Relaxed structures: R-3c AlF3(01-12) on C2/m ZnV2O6(001)

2 cells of AlF3(01-12) on 3 of ZnV2O6(001), with [2-201] along [1-30]; the film is strained by +4.9% and −4.0% in the plane and −0.7% along its normal. The learned potential PET-MAD placed the film on the substrate, for up to three pairs of terminations. DFT then relaxed up to 6 Å on each side of the interface, with the rest of the substrate held and the rest of the film rigid, and the same atoms of each slab alone.

The interface (24 Al, 72 F, 72 O, 24 V and 12 Zn atoms), relaxed in r2SCAN+rVV10:
204
Lattice="-5.2432 -4.6048 0 5.2432 -4.6048 0 0 0 60.48" pbc="T T F"
O -1.747 -5.767 7.775
O 1.748 -5.767 7.775
O 0.001 -1.162 7.775
V -3.491 -5.542 8.41
V 0.004 -5.542 8.41
V 3.5 -5.542 8.41
O -3.492 -3.983 8.901
O 0.004 -3.983 8.901
O 3.499 -3.983 8.901
O 0.005 -6.465 9.8
O -1.743 -1.86 9.8
O 1.752 -1.86 9.8
Zn -1.748 -7.542 10.545
Zn 1.747 -7.542 10.545
Zn -0.001 -2.937 10.545
O 0.002 -8.747 11.221
O -1.746 -4.143 11.221
O 1.75 -4.143 11.221
O -1.746 -6.601 12.253
O 1.749 -6.601 12.253
O 0.002 -1.996 12.253
V -1.745 -4.961 12.658
V 1.75 -4.961 12.658
V 0.002 -0.356 12.658
O -3.496 -4.724 13.187
O 0 -4.724 13.187
O 3.496 -4.724 13.187
O 0 -7.915 13.947
O -1.748 -3.311 13.947
O 1.748 -3.311 13.947
V -1.748 -7.66 14.461
V 1.748 -7.66 14.461
V 0 -3.055 14.461
O -1.748 -6.014 14.854
O 1.748 -6.014 14.854
O 0 -1.409 14.854
O -3.496 -3.878 15.917
O 0 -3.878 15.917
O 3.496 -3.878 15.917
Zn -1.748 -5.056 16.564
Zn 1.748 -5.056 16.564
Zn 0 -0.451 16.564
O 0 -6.233 17.211
O -1.748 -1.628 17.211
O 1.748 -1.628 17.211
O 0 -8.702 18.274
O -1.748 -4.098 18.274
O 1.748 -4.098 18.274
V 0 -7.056 18.667
V -1.748 -2.451 18.667
V 1.748 -2.451 18.667
O -1.748 -6.801 19.181
O 1.748 -6.801 19.181
O 0 -2.196 19.181
O -3.496 -5.387 19.941
O 0 -5.387 19.941
O 3.496 -5.387 19.941
V -1.748 -5.132 20.456
V 1.748 -5.132 20.456
V 0 -0.527 20.456
O 0 -8.091 20.848
O -1.748 -3.486 20.848
O 1.748 -3.486 20.848
O -1.748 -5.955 21.911
O 1.748 -5.955 21.911
O 0 -1.35 21.911
Zn 0 -7.133 22.558
Zn -1.748 -2.528 22.558
Zn 1.748 -2.528 22.558
O -3.495 -3.705 23.205
O 0 -3.705 23.205
O 3.496 -3.705 23.205
O 0 -6.174 24.268
O -1.748 -1.57 24.268
O 1.748 -1.57 24.268
V -3.496 -4.528 24.661
V 0 -4.528 24.661
V 3.496 -4.528 24.661
O 0 -8.878 25.175
O -1.748 -4.273 25.175
O 1.748 -4.273 25.175
O 1.742 -7.439 25.906
O -1.746 -7.493 25.991
O 0.009 -2.883 25.965
V -1.755 -2.566 26.431
V 0.022 -7.231 26.473
V 1.742 -2.651 26.514
O -3.526 -5.635 26.892
O 0.02 -5.606 26.9
O 3.519 -5.558 26.889
O -1.815 -3.446 27.831
O 0.079 -8.098 27.904
O 1.734 -3.519 27.968
Zn -3.407 -4.627 28.645
Zn -0.122 -4.565 28.55
Zn 3.535 -4.356 28.575
O -1.86 -5.747 29.189
O 3.227 -6.013 29.615
O 0.526 -1.003 29.77
O 0.577 -5.879 30.036
O -0.378 -3.433 30.129
O 3.834 -3.495 30.338
O -3.196 -3.571 30.361
V -1.159 -6.47 30.544
V 2.025 -6.614 30.747
V -0.467 -1.912 30.685
O 3.315 -6.252 32.035
O -1.838 -5.941 31.976
F 0.692 -6.983 32.206
F 0.665 -2.27 32.176
F 1.806 -4.405 33.276
F 4.434 -4.134 33.312
F -3.448 -4.394 33.355
F -0.774 -4.077 33.358
Al -1.971 -5.404 33.728
Al 0.619 -7.72 33.84
Al 3.257 -5.453 33.751
Al 0.658 -3.08 33.813
F -0.546 -6.41 34.244
F 2.128 -2.125 34.192
F 2.08 -6.723 34.259
F -0.516 -1.779 34.274
F 0.526 -8.31 35.514
F -2.08 -4.847 35.469
F 3.157 -4.84 35.469
F 0.587 -3.677 35.497
F -1.078 -6.788 36.827
F 1.541 -6.342 36.831
F -1.074 -2.177 36.822
F 1.544 -1.725 36.82
Al 0.439 -7.718 37.219
Al -2.174 -5.402 37.192
Al 3.063 -5.405 37.194
Al 0.448 -3.106 37.21
F -0.656 -4.478 37.589
F 4.582 -4.49 37.591
F -3.278 -4.032 37.591
F 1.964 -4.034 37.597
F 0.339 -7.181 38.923
F -2.259 -5.931 38.923
F 2.984 -5.931 38.923
F 0.34 -2.576 38.923
F -3.903 -4.491 40.258
F 1.34 -4.491 40.258
F -1.286 -4.017 40.273
F 3.958 -4.017 40.273
Al 0.247 -7.708 40.64
Al -2.375 -5.406 40.64
Al 2.869 -5.406 40.64
Al 0.247 -3.103 40.64
F 1.776 -6.791 41.013
F -0.843 -6.319 41.021
F 1.776 -2.186 41.013
F -0.843 -1.714 41.021
F 0.155 -8.234 42.357
F -2.49 -4.878 42.356
F 2.754 -4.878 42.356
F 0.155 -3.629 42.357
F -1.489 -6.793 43.692
F 1.128 -6.319 43.706
F -1.489 -2.188 43.692
F 1.128 -1.714 43.706
Al 0.039 -7.708 44.074
Al -2.582 -5.405 44.074
Al 2.661 -5.405 44.074
Al 0.039 -3.103 44.074
F -1.053 -4.488 44.447
F 4.19 -4.488 44.447
F -3.672 -4.016 44.455
F 1.571 -4.016 44.455
F -0.075 -7.181 45.79
F -2.674 -5.931 45.791
F 2.569 -5.931 45.791
F -0.075 -2.576 45.79
F -4.318 -4.491 47.126
F 0.925 -4.491 47.126
F -1.701 -4.017 47.14
F 3.543 -4.017 47.14
Al -0.17 -7.706 47.478
Al -0.17 -3.101 47.478
Al -2.793 -5.398 47.551
Al 2.45 -5.398 47.551
F 1.349 -6.789 47.899
F -1.263 -6.329 47.907
F 1.349 -2.185 47.899
F -1.264 -1.724 47.907
F -0.27 -8.314 49.162
F -0.27 -3.709 49.162
F -2.898 -4.887 49.299
F 2.345 -4.887 49.299
F -1.745 -6.662 50.607
F 0.72 -6.332 50.597
F -1.744 -2.057 50.607
F 0.72 -1.728 50.597
Al -0.344 -7.727 50.797
Al -0.344 -3.122 50.797
Al -2.982 -5.379 51.125
Al 2.261 -5.379 51.125
F -1.483 -4.306 51.437
F 3.76 -4.306 51.437
F -4.173 -3.995 51.394
F 1.07 -3.995 51.394
F -3.081 -5.983 52.679
F 2.162 -5.983 52.679

The strained slab of R-3c AlF3(01-12) alone (24 Al and 72 F atoms), relaxed in r2SCAN+rVV10:
96
Lattice="-5.2432 -4.6048 0 5.2432 -4.6048 0 0 0 34.56" pbc="T T F"
F 0.727 -7.121 6.98
F 0.727 -2.518 6.979
F -0.839 -4.199 8.212
F 4.407 -4.201 8.214
F -3.385 -4.498 8.252
F 1.857 -4.495 8.252
Al 0.657 -7.729 8.526
Al 0.655 -3.124 8.527
Al -1.977 -5.383 8.842
Al 3.264 -5.382 8.843
F 2.192 -6.767 9.048
F 2.19 -2.161 9.047
F -0.582 -6.451 9.054
F -0.586 -1.847 9.055
F 0.577 -8.225 10.344
F 0.581 -3.622 10.345
F -2.045 -4.794 10.477
F 3.196 -4.793 10.477
F -1.04 -6.765 11.731
F 1.588 -6.329 11.744
F -1.039 -2.159 11.73
F 1.589 -1.726 11.746
Al 0.478 -7.708 12.086
Al 0.478 -3.104 12.087
Al -2.144 -5.399 12.162
Al 3.099 -5.399 12.162
F -0.617 -4.473 12.505
F 4.625 -4.472 12.506
F -3.262 -4.03 12.525
F 1.982 -4.03 12.525
F 0.368 -7.197 13.844
F -2.231 -5.947 13.845
F 3.013 -5.947 13.845
F 0.368 -2.592 13.844
F -3.874 -4.507 15.18
F 1.369 -4.507 15.18
F -1.257 -4.033 15.194
F 3.986 -4.033 15.194
Al 0.276 -7.724 15.562
Al -2.346 -5.422 15.562
Al 2.897 -5.422 15.562
Al 0.276 -3.119 15.562
F 1.805 -6.807 15.935
F -0.815 -6.335 15.943
F 1.805 -2.202 15.935
F -0.815 -1.73 15.943
F 0.183 -8.25 17.279
F -2.461 -4.895 17.278
F 2.782 -4.895 17.278
F 0.184 -3.645 17.279
F -1.46 -6.809 18.614
F 1.157 -6.335 18.628
F -1.46 -2.204 18.614
F 1.157 -1.73 18.628
Al 0.068 -7.724 18.996
Al -2.553 -5.421 18.995
Al 2.69 -5.421 18.995
Al 0.068 -3.119 18.996
F -1.024 -4.505 19.369
F 4.219 -4.505 19.369
F -3.643 -4.032 19.377
F 1.6 -4.032 19.377
F -0.047 -7.197 20.712
F -2.646 -5.947 20.712
F 2.598 -5.947 20.712
F -0.047 -2.592 20.712
F -4.289 -4.507 22.048
F 0.954 -4.507 22.048
F -1.672 -4.033 22.062
F 3.571 -4.033 22.062
Al -0.142 -7.722 22.4
Al -0.142 -3.117 22.4
Al -2.765 -5.414 22.473
Al 2.478 -5.414 22.473
F 1.377 -6.806 22.821
F -1.235 -6.345 22.829
F 1.378 -2.201 22.821
F -1.235 -1.74 22.829
F -0.241 -8.33 24.084
F -0.241 -3.725 24.084
F -2.87 -4.903 24.221
F 2.374 -4.903 24.221
F -1.716 -6.678 25.529
F 0.748 -6.348 25.518
F -1.716 -2.073 25.529
F 0.748 -1.744 25.518
Al -0.315 -7.743 25.719
Al -0.315 -3.138 25.719
Al -2.954 -5.395 26.047
Al 2.289 -5.395 26.047
F -4.144 -4.011 26.316
F 1.099 -4.011 26.316
F -1.454 -4.322 26.359
F 3.789 -4.322 26.359
F -3.052 -5.999 27.6
F 2.191 -5.999 27.6
